Relaxed surfaces of KNaPrNbO5 (P4/nmm)

Miller indices refer to the conventional cell with roughly a = 5.8 Å, c = 8.3 Å. A slab's termination, or an adsorbate's site, needn't be the most stable one. Unless it was free, the lattice is the bulk crystal's, which may come from another functional.

A (001) slab (4 K, 4 Na, 4 Nb, 20 O and 4 Pr atoms), relaxed in r2SCAN:
36
Lattice="5.766 0 0 0 5.766 0 0 0 32.0809" pbc="T T F"
O 4.324 4.324 8.061
K 1.441 4.324 8.183
Nb 4.324 4.324 9.861
Na 1.441 1.441 9.951
O 2.979 3.01 10.464
O 5.67 3.01 10.464
O 2.979 5.639 10.464
O 5.67 5.639 10.464
Pr 4.324 1.441 11.868
Pr 1.441 4.324 11.949
O 0.117 0.124 13.351
O 2.766 0.124 13.351
O 0.117 2.759 13.351
O 2.766 2.759 13.351
Nb 1.441 1.441 13.94
Na 4.324 4.324 14.045
O 1.441 1.441 15.776
K 4.324 1.441 15.993
K 1.441 4.324 16.088
O 4.324 4.324 16.305
Na 1.441 1.441 18.036
Nb 4.324 4.324 18.141
O 3 3.007 18.73
O 5.649 3.007 18.73
O 3 5.642 18.73
O 5.649 5.642 18.73
Pr 4.324 1.441 20.132
Pr 1.441 4.324 20.213
O 0.096 0.127 21.617
O 2.787 0.127 21.617
O 0.096 2.756 21.617
O 2.787 2.756 21.617
Na 4.324 4.324 22.13
Nb 1.441 1.441 22.22
K 4.324 1.441 23.897
O 1.441 1.441 24.02

A (001) slab (4 K, 4 Na, 4 Nb, 20 O and 4 Pr atoms), relaxed in r2SCAN with the first 16 atoms held:
36
Lattice="5.766 0 0 0 5.766 0 0 0 31.8128" pbc="T T F"
O 0.119 0.119 13.351
O 2.764 0.119 13.351
O 0.119 2.764 13.351
O 2.764 2.764 13.351
Nb 1.441 1.441 13.937
Na 4.324 4.324 14.049
O 1.441 1.441 15.772
K 4.324 1.441 16.04
K 1.441 4.324 16.04
O 4.324 4.324 16.309
Na 1.441 1.441 18.032
Nb 4.324 4.324 18.144
O 3.002 3.002 18.73
O 5.647 3.002 18.73
O 3.002 5.647 18.73
O 5.647 5.647 18.73
K 4.324 1.441 8.043
K 1.441 4.324 8.043
O 4.324 4.324 8.07
Nb 4.324 4.324 9.898
Na 1.441 1.441 10
O 2.994 2.994 10.45
O 5.655 2.994 10.45
O 2.994 5.655 10.45
O 5.655 5.655 10.45
Pr 4.324 1.441 11.979
Pr 1.441 4.324 11.979
Pr 4.324 1.441 20.29
Pr 1.441 4.324 20.29
O 0.113 0.113 21.611
O 2.77 0.113 21.611
O 0.113 2.77 21.611
O 2.77 2.77 21.611
Nb 1.441 1.441 22.295
Na 4.324 4.324 22.632
O 1.441 1.441 24.04

A (101) slab (6 K, 6 Na, 6 Nb, 30 O and 6 Pr atoms), relaxed in r2SCAN:
54
Lattice="5.766 0 0 0 10.0738 0 0 0 29.6601" pbc="T T F"
Na 4.324 2.562 7.98
O 0.061 1.092 8.628
O 2.822 1.092 8.628
O 4.324 4.517 9.052
K 1.441 4.721 9.126
Pr 4.324 9.38 9.242
O 3.011 7.317 9.437
O 5.638 7.317 9.437
Nb 1.441 0.985 9.932
Nb 4.324 6.041 10.099
O 1.441 2.544 10.908
O 0.133 9.833 10.908
O 2.75 9.833 10.908
Pr 1.441 7.715 11.272
K 4.324 2.746 11.359
O 3.001 5.726 11.52
O 5.648 5.726 11.52
Na 1.441 4.274 12.42
Na 4.324 9.439 12.604
O 0.12 7.955 13.382
O 2.763 7.955 13.382
K 1.441 0.911 13.474
Pr 4.324 6.034 13.637
O 4.324 1.222 13.821
O 3.002 3.961 14.095
O 5.647 3.961 14.095
Nb 1.441 7.689 14.801
Nb 4.324 2.731 14.859
O 0.119 6.459 15.565
O 2.764 6.459 15.565
O 1.441 9.198 15.839
Pr 1.441 4.385 16.023
K 4.324 9.509 16.186
O 3.003 2.465 16.278
O 5.646 2.465 16.278
Na 1.441 0.98 17.056
Na 4.324 6.146 17.24
O 0.118 4.694 18.14
O 2.765 4.694 18.14
K 1.441 7.674 18.301
Pr 4.324 2.705 18.388
O 3.016 0.587 18.752
O 5.633 0.587 18.752
O 4.324 7.875 18.752
Nb 1.441 4.379 19.561
Nb 4.324 9.435 19.728
O 0.128 3.103 20.223
O 2.755 3.103 20.223
Pr 1.441 1.04 20.418
K 4.324 5.699 20.535
O 1.441 5.903 20.608
O 2.944 9.328 21.032
O 5.705 9.328 21.032
Na 1.441 7.858 21.68

A (111) slab (6 K, 6 Na, 6 Nb, 30 O and 6 Pr atoms), relaxed in r2SCAN:
54
Lattice="8.1543 0 0 4.0772 9.2119 0 0 0 26.5282" pbc="T T F"
K 6.468 7.977 8.006
O 6.477 3.759 8.1
O 9.778 3.884 8.202
Na 3.977 4.715 8.574
Nb 8.08 4.43 8.798
O 3.966 0.848 8.922
O 8.168 0.695 9.197
O 7.947 6.215 9.266
Pr 5.938 1.796 9.589
O 4.192 6.789 9.644
Pr 2.115 1.925 9.7
O 4.065 3.338 10.432
O 8.085 3.512 10.379
Na 8.2 8.233 10.423
Nb 4.077 8.424 10.474
O 5.96 8.918 10.785
O 10.354 8.869 10.785
K 6.089 5.634 11.382
K 10.2 5.666 11.384
O 5.899 2.213 11.992
O 2.223 2.298 12.069
Nb 4.087 2.847 12.348
O 4.088 8.108 12.435
Na 8.113 2.877 12.476
O 8.151 7.906 12.757
O 4.12 4.461 13.195
Pr 2.04 0.1 13.263
Pr 6.115 0.089 13.265
O 8.111 4.94 13.333
O 4.081 1.495 13.771
O 8.144 1.293 14.093
Na 4.118 6.524 14.052
Nb 8.145 6.554 14.18
O 10.009 7.103 14.459
O 6.332 7.188 14.537
K 2.032 3.735 15.145
K 6.142 3.767 15.146
O 1.878 0.532 15.743
O 6.271 0.483 15.743
Nb 8.155 0.977 16.054
Na 4.031 1.168 16.106
O 4.147 5.889 16.149
O 8.166 6.063 16.096
Pr 10.117 7.476 16.828
O 8.04 2.612 16.884
Pr 6.293 7.605 16.939
O 4.285 3.186 17.263
O 4.063 8.706 17.332
O 8.266 8.553 17.606
Nb 4.151 4.971 17.73
Na 8.254 4.686 17.954
O 2.453 5.517 18.327
O 5.754 5.642 18.429
K 5.763 1.424 18.523

A (112) slab (8 K, 8 Na, 8 Nb, 40 O and 8 Pr atoms), relaxed in r2SCAN:
72
Lattice="8.1543 0 0 0 11.6073 0 0 0 26.7896" pbc="T T F"
O 0 7.591 7.953
O 4.077 11.061 8.199
O 1.663 2.489 8.321
O 6.491 2.489 8.321
O 0 10.807 8.44
Na 4.077 3 8.884
Na 4.077 8.96 8.944
Pr 2.149 0.103 9.099
Pr 6.005 0.103 9.099
Nb 0 2.859 9.102
Nb 0 8.964 9.11
K 1.881 6.177 9.179
K 6.273 6.177 9.179
O 1.904 9.261 9.541
O 6.251 9.261 9.541
O 0 4.494 9.987
O 4.077 1.292 10.381
O 0 1.58 10.396
O 4.077 4.766 10.461
O 0 8.041 10.894
O 4.077 7.739 11.021
O 2.232 11.309 11.497
O 5.922 11.309 11.497
K 2.083 3.013 11.941
K 6.071 3.013 11.941
Na 0 5.884 11.854
Nb 4.077 5.966 11.87
Na 0 0.115 12.037
Nb 4.077 0.15 11.976
Pr 2.043 8.858 11.977
Pr 6.111 8.858 11.977
O 2.217 6.387 12.32
O 5.937 6.387 12.32
O 4.077 10.014 12.913
O 0 9.801 13.234
O 4.077 1.388 13.304
O 0 1.776 13.485
O 4.077 4.971 13.556
O 0 4.758 13.877
O 1.86 8.384 14.47
O 6.294 8.384 14.47
K 1.994 0.151 14.848
K 6.161 0.151 14.848
Nb 0 3.015 14.813
Na 4.077 3.05 14.752
Pr 2.034 5.914 14.813
Pr 6.12 5.914 14.813
Nb 0 8.806 14.92
Na 4.077 8.887 14.935
O 1.845 3.462 15.292
O 6.31 3.462 15.292
O 0 7.033 15.768
O 4.077 6.73 15.896
O 0 10.006 16.328
O 4.077 1.585 16.393
O 0 1.872 16.409
O 4.077 10.278 16.803
O 2.173 5.511 17.249
O 5.981 5.511 17.249
K 2.196 8.595 17.61
K 5.958 8.595 17.61
Nb 4.077 0.305 17.687
Pr 1.928 3.062 17.69
Pr 6.226 3.062 17.69
Nb 4.077 5.808 17.68
Na 0 5.811 17.846
Na 0 0.165 17.905
O 4.077 3.964 18.35
O 2.414 0.676 18.469
O 5.741 0.676 18.469
O 0 3.711 18.591
O 4.077 7.181 18.836
